Relaxed structures from a DFT study of a free-standing (-111) film of 5 cation layers cut from monoclinic (P21/c) ZrO2; with 2 × (O replaced by 2 F) on each face per 44 Å² cell

They can include metastable forms, forms that only their symmetry keeps from distorting, and reference structures, such as a clean host or a free molecule. Many lattices were held, and may come from another functional. Learned potentials proposed many of the starting structures, and made any amorphous part.

A film (8 F, 36 O and 20 Zr atoms), relaxed in r2SCAN+rVV10:
64
Lattice="6.7597 0 0 3.2553 6.5656 0 0 0 31.2" pbc="T T F"
F 3.921 4.95 6.977
F 1.941 1.139 7.35
F 8.386 4.229 8.044
O 5.576 3.542 8.567
F 6.712 0.179 8.704
Zr 3.654 4.501 8.803
O 3.989 0.043 9.109
Zr 2.076 0.987 9.242
Zr 5.309 1.661 9.294
O 3.403 2.532 9.275
Zr 7.052 4.598 9.573
O 7.345 2.309 9.978
O 5.087 5.572 10.041
O 9.004 4.846 10.427
O 5.174 1.802 11.238
O 2.356 1.162 11.597
O 6.838 4.326 11.687
Zr 7.149 2.088 12.092
O 0.175 0.075 12.349
Zr 5.362 5.732 12.347
Zr 8.863 5.062 12.437
O 4.036 4.133 12.462
Zr 3.833 2.123 12.796
O 7.364 6.445 13.117
O 1.861 3.072 13.277
O 5.796 2.352 13.652
O 5.192 5.985 14.366
O 9.126 5.277 14.746
O 3.621 1.871 14.906
Zr 7.145 6.2 15.254
Zr 2.126 3.288 15.531
O 6.946 4.186 15.527
O 7.568 1.692 15.671
Zr 5.629 2.59 15.667
Zr 3.866 6.243 15.944
O 4.133 4.007 16.292
O 5.388 0.601 16.452
O 5.819 6.458 16.833
O 1.958 3.527 17.546
O 5.894 2.807 17.921
O 3.646 5.999 18.081
Zr 3.922 3.756 18.402
O 3.719 1.745 18.735
Zr 5.652 0.818 18.761
Zr 2.393 0.146 18.851
O 7.58 5.805 18.851
Zr 7.366 3.791 19.106
O 0.916 1.553 19.51
O 5.399 4.717 19.601
O 2.581 4.074 19.96
O 5.51 1.035 20.771
O 2.668 0.308 21.157
O 7.169 3.571 21.221
Zr 0.702 1.282 21.624
O 4.352 3.348 21.926
Zr 2.446 4.219 21.903
Zr 5.678 4.894 21.956
O 3.764 5.837 22.084
Zr 4.101 1.378 22.396
F 7.802 5.7 22.495
O 2.179 2.337 22.631
F 6.13 1.649 23.154
F 5.802 4.757 23.85
F 3.837 0.932 24.223

A film (8 F, 36 O and 20 Zr atoms), relaxed in r2SCAN+rVV10:
64
Lattice="6.7597 0 0 3.2553 6.5656 0 0 0 31" pbc="T T F"
F 5.832 1.172 6.999
F 4.808 6.163 7.593
F 8.571 4.574 7.798
O 5.547 3.672 8.317
O 3.338 2.444 8.635
Zr 3.702 4.538 8.742
Zr 5.316 1.649 8.794
O 3.992 0.004 9.106
F 6.661 0.05 9.224
Zr 2.098 0.882 9.166
Zr 7.093 4.53 9.396
O 7.378 2.353 9.598
O 5.154 5.42 10.038
O 2.374 4.463 10.306
O 5.156 1.987 10.923
O 2.341 1.158 11.269
O 6.916 4.298 11.512
Zr 7.101 2.072 11.804
O 0.171 0.035 12.048
Zr 5.382 5.699 12.162
Zr 8.892 5.015 12.29
Zr 3.879 2.096 12.52
O 4.089 4.136 12.48
O 7.363 6.448 12.866
O 1.877 2.99 13.043
O 5.834 2.223 13.416
O 5.186 6.116 14.159
O 9.122 5.29 14.509
O 3.651 1.875 14.688
Zr 7.141 6.228 15.038
O 6.933 4.187 15.183
Zr 2.136 3.276 15.279
Zr 5.633 2.601 15.431
O 7.577 1.715 15.537
Zr 3.864 6.254 15.731
O 4.138 4.028 16.047
O 5.391 0.601 16.233
O 5.832 6.41 16.627
O 1.947 3.613 17.291
O 5.891 2.842 17.676
O 3.647 6.024 17.872
Zr 3.92 3.788 18.162
Zr 5.649 0.851 18.529
O 3.708 1.771 18.462
Zr 2.392 0.171 18.636
O 7.585 5.84 18.672
Zr 7.366 3.819 18.87
O 0.913 1.59 19.274
O 5.397 4.734 19.374
O 2.584 4.067 19.728
O 5.5 1.102 20.536
O 2.664 0.348 20.924
O 7.167 3.606 20.995
Zr 0.695 1.324 21.391
O 4.349 3.388 21.723
Zr 2.441 4.25 21.669
Zr 5.675 4.931 21.721
O 3.755 5.874 21.823
Zr 4.097 1.416 22.173
F 7.802 5.741 22.257
O 2.174 2.37 22.406
F 6.129 1.676 22.928
F 5.795 4.828 23.616
F 3.84 0.969 24.001

A film (8 F, 36 O and 20 Zr atoms), relaxed in r2SCAN+rVV10:
64
Lattice="6.7597 0 0 3.2553 6.5656 0 0 0 31.3" pbc="T T F"
F 3.92 4.95 6.996
F 1.943 1.131 7.37
F 8.384 4.229 8.063
O 5.575 3.54 8.585
F 6.711 0.177 8.724
Zr 3.653 4.499 8.822
O 3.988 0.041 9.132
Zr 2.075 0.985 9.262
Zr 5.308 1.659 9.314
O 3.402 2.53 9.292
Zr 7.052 4.596 9.593
O 7.344 2.307 9.997
O 5.086 5.57 10.06
O 9.003 4.842 10.445
O 5.172 1.804 11.257
O 2.354 1.162 11.616
O 6.837 4.325 11.706
Zr 7.146 2.088 12.113
O 0.172 0.074 12.365
Zr 5.36 5.732 12.364
O 4.034 4.133 12.481
Zr 8.862 5.06 12.455
Zr 3.832 2.123 12.815
O 7.362 6.445 13.133
O 1.859 3.071 13.298
O 5.795 2.35 13.674
O 5.188 5.986 14.381
O 9.124 5.277 14.762
O 3.619 1.872 14.924
Zr 7.144 6.201 15.268
Zr 2.125 3.287 15.548
O 6.945 4.187 15.546
O 7.566 1.694 15.699
Zr 5.623 2.594 15.693
Zr 3.862 6.241 15.961
O 4.125 4.007 16.317
O 5.385 0.601 16.469
O 5.816 6.456 16.844
O 1.957 3.532 17.567
O 5.881 2.818 17.942
O 3.643 5.994 18.097
Zr 3.905 3.764 18.442
O 3.714 1.749 18.747
Zr 5.647 0.819 18.778
Zr 2.386 0.153 18.855
O 7.571 5.807 18.872
Zr 7.368 3.786 19.114
O 0.911 1.555 19.498
O 5.398 4.724 19.644
O 2.565 4.083 20.007
O 5.527 1.033 20.784
O 2.629 0.36 21.138
O 7.126 3.487 21.216
Zr 0.722 1.304 21.623
F 4.406 3.265 21.774
Zr 5.766 4.947 21.925
Zr 2.327 4.319 21.959
O 3.79 5.798 22.051
Zr 4.12 1.22 22.448
O 7.666 5.674 22.473
O 2.257 2.384 22.613
F 6.124 1.62 23.164
F 5.516 4.504 23.772
F 3.812 0.971 24.304
